Relaxed point defects in Mn3Fe3Si2 (R3m)

Each is one defect in a periodic cell, named by the atoms that it adds and removes. Nearby atoms may have rearranged, and its site needn't be the most stable one. Unless it was free, the lattice is the bulk crystal's, which may come from another functional.

One Mn vacancy (Fe24Mn23Si16, net moment 2.2 μB), relaxed in r2SCAN:
63
Lattice="4.0604 -7.0328 0 -12.1812 7.0328 0 -20.302 11.7214 -13.3511" pbc="T T T"
Si -22.389 10.517 -12.541
Si -28.432 14.115 -12.541
Si -30.415 17.549 -12.541
Si -24.371 14.061 -12.287
Fe -28.432 16.405 -11.668
Fe -20.311 9.321 -11.576
Fe -20.312 11.716 -11.63
Fe -26.358 12.914 -11.578
Fe -22.386 12.914 -11.576
Fe -18.275 8.203 -10.887
Fe -24.372 11.709 -10.887
Fe -26.408 15.236 -10.887
Mn -16.251 6.897 -10.05
Mn -22.228 10.61 -10.051
Mn -18.394 10.609 -10.05
Mn -24.372 14.061 -9.884
Si -16.251 9.372 -9.27
Si -14.155 5.894 -9.136
Si -20.311 9.296 -9.135
Si -22.408 12.927 -9.135
Mn -20.311 11.716 -8.489
Mn -12.191 4.659 -8.351
Mn -18.259 8.212 -8.351
Mn -14.242 8.212 -8.351
Fe -10.133 3.527 -7.485
Fe -16.251 6.997 -7.484
Fe -18.308 10.56 -7.484
Fe -12.19 7.028 -7.414
Mn -14.214 5.859 -6.703
Mn -20.311 9.365 -6.702
Mn -16.25 9.372 -6.748
Mn -22.347 12.892 -6.702
Si -20.311 11.717 -5.89
Si -12.191 4.703 -5.788
Si -18.297 8.191 -5.788
Si -14.204 8.19 -5.788
Fe -10.164 3.509 -5.027
Fe -16.251 7.032 -5.026
Fe -18.277 10.542 -5.026
Fe -12.19 7.028 -4.902
Fe -8.13 2.347 -4.247
Fe -14.227 5.852 -4.248
Fe -10.154 5.852 -4.247
Fe -16.25 9.372 -4.223
Mn -8.13 4.684 -3.382
Mn -6.12 1.156 -3.2
Mn -12.19 4.707 -3.201
Mn -14.2 8.188 -3.201
Si -4.069 -0.068 -2.625
Si -10.105 3.543 -2.626
Si -6.154 3.544 -2.625
Si -12.191 7.028 -2.394
Mn -2.12 -1.224 -1.73
Mn -4.069 2.34 -1.685
Mn -8.13 2.434 -1.73
Mn -10.079 5.809 -1.73
Fe -8.129 4.684 -0.713
Fe -0.01 -1.572 -0.469
Fe -6.777 0.776 -0.468
Fe -1.367 0.778 -0.469
Mn 1.904 -3.589 -0.109
Mn -4.07 0.131 -0.109
Mn -5.982 3.443 -0.109

One Fe vacancy (Fe23Mn24Si16, net moment 1.2 μB), relaxed in r2SCAN:
63
Lattice="4.0604 -7.0328 0 -12.1812 7.0328 0 -20.302 11.7214 -13.3511" pbc="T T T"
Si -20.302 7.034 -12.59
Si -26.45 10.583 -12.489
Si -22.274 10.583 -12.489
Si -28.423 14 -12.489
Fe -24.362 9.378 -11.773
Fe -18.293 5.874 -11.671
Fe -20.302 9.353 -11.671
Fe -26.371 12.907 -11.671
Fe -16.241 4.689 -10.962
Fe -22.34 8.21 -10.962
Fe -18.264 8.21 -10.962
Fe -24.362 11.713 -10.962
Mn -14.203 3.513 -9.998
Mn -20.302 7.034 -10.036
Mn -16.241 7.043 -9.998
Mn -22.34 10.546 -9.998
Si -12.181 2.345 -9.216
Si -18.266 5.858 -9.216
Si -14.217 5.858 -9.216
Si -20.302 9.385 -9.216
Mn -10.15 1.173 -8.402
Mn -16.241 4.689 -8.396
Mn -12.181 4.69 -8.402
Mn -18.272 8.206 -8.402
Fe -8.121 0.001 -7.481
Fe -14.21 3.516 -7.475
Fe -10.152 3.516 -7.475
Fe -16.241 7.035 -7.475
Mn -12.181 2.345 -6.744
Mn -18.27 5.861 -6.742
Mn -14.212 5.861 -6.742
Mn -20.302 9.379 -6.742
Si -10.156 1.176 -5.86
Si -12.181 4.683 -5.86
Si -18.266 8.209 -5.86
Si -16.241 4.689 -5.832
Fe -8.121 0.001 -5
Fe -14.213 3.518 -5.003
Fe -10.149 3.518 -5.003
Fe -16.241 7.031 -5.003
Fe -6.083 -1.175 -4.264
Fe -12.181 2.345 -4.263
Fe -8.121 2.353 -4.264
Fe -14.218 5.857 -4.264
Mn -10.137 1.165 -3.338
Mn -6.104 1.165 -3.338
Mn -12.181 4.705 -3.338
Mn -4.06 -2.343 -3.237
Si -1.975 -3.547 -2.56
Si -4.06 0.064 -2.56
Si -10.206 3.486 -2.56
Si -8.121 0.001 -2.54
Mn 0 -4.688 -1.713
Mn -6.047 -1.196 -1.7
Mn -2.073 -1.196 -1.7
Mn -8.121 2.395 -1.7
Fe 2.011 -5.849 -0.788
Fe 0 -2.366 -0.788
Fe -6.071 1.184 -0.788
Mn -2.156 -3.443 -0.099
Mn -4.06 -0.145 -0.099
Mn -8.121 0.001 -0.108
Mn -10.024 3.59 -0.099

One Si vacancy (Fe24Mn24Si15, net moment 1.9 μB), relaxed in r2SCAN:
63
Lattice="4.0604 -7.0328 0 -12.1812 7.0328 0 -20.302 11.7214 -13.3511" pbc="T T T"
Si -24.362 14.065 -12.578
Si -22.327 10.552 -12.443
Si -28.423 14.06 -12.443
Si -30.458 17.585 -12.443
Fe -20.302 9.375 -11.709
Fe -26.39 12.895 -11.709
Fe -22.334 12.895 -11.709
Fe -28.423 16.41 -11.739
Fe -18.245 8.22 -10.921
Fe -24.362 11.691 -10.921
Fe -20.302 11.721 -10.884
Fe -26.419 15.253 -10.921
Mn -24.362 14.065 -10.058
Mn -16.241 7.066 -9.837
Mn -22.361 10.532 -9.837
Mn -18.242 10.532 -9.837
Si -14.208 5.863 -9.333
Si -20.302 9.373 -9.333
Si -22.335 12.895 -9.333
Mn -16.241 9.377 -9.242
Mn -12.181 4.86 -8.38
Mn -18.42 8.119 -8.38
Mn -14.063 8.119 -8.38
Mn -20.302 11.721 -8.331
Fe -12.181 7.033 -7.304
Fe -10.874 3.099 -7.141
Fe -16.241 7.868 -7.141
Fe -17.548 10.132 -7.141
Mn -14.325 5.795 -6.775
Mn -20.302 9.508 -6.775
Mn -22.218 12.828 -6.775
Si -12.181 4.746 -5.846
Si -18.322 8.176 -5.846
Si -14.161 8.176 -5.846
Si -20.302 11.721 -5.627
Fe -12.181 7.033 -4.956
Fe -10.105 3.543 -4.908
Fe -16.241 6.98 -4.908
Fe -16.241 9.377 -4.896
Fe -18.318 10.576 -4.908
Fe -8.121 2.342 -4.206
Fe -14.209 5.862 -4.206
Fe -10.153 5.862 -4.206
Mn -5.982 1.235 -3.366
Mn -12.181 4.563 -3.366
Mn -14.32 8.267 -3.366
Mn -8.121 4.688 -3.234
Si -12.181 7.033 -2.572
Si -4.06 -0.079 -2.466
Si -10.083 3.556 -2.466
Si -6.158 3.556 -2.466
Mn -4.06 2.344 -1.813
Mn -2.007 -1.159 -1.68
Mn -8.121 2.318 -1.68
Mn -10.173 5.874 -1.68
Fe 0 -2.372 -0.805
Fe -6.067 1.186 -0.805
Fe -2.054 1.186 -0.805
Fe -8.121 4.688 -0.791
Mn -12.181 7.033 -0.06
Mn -4.06 -0.016 -0.032
Mn -10.137 3.524 -0.032
Mn -6.104 3.524 -0.032
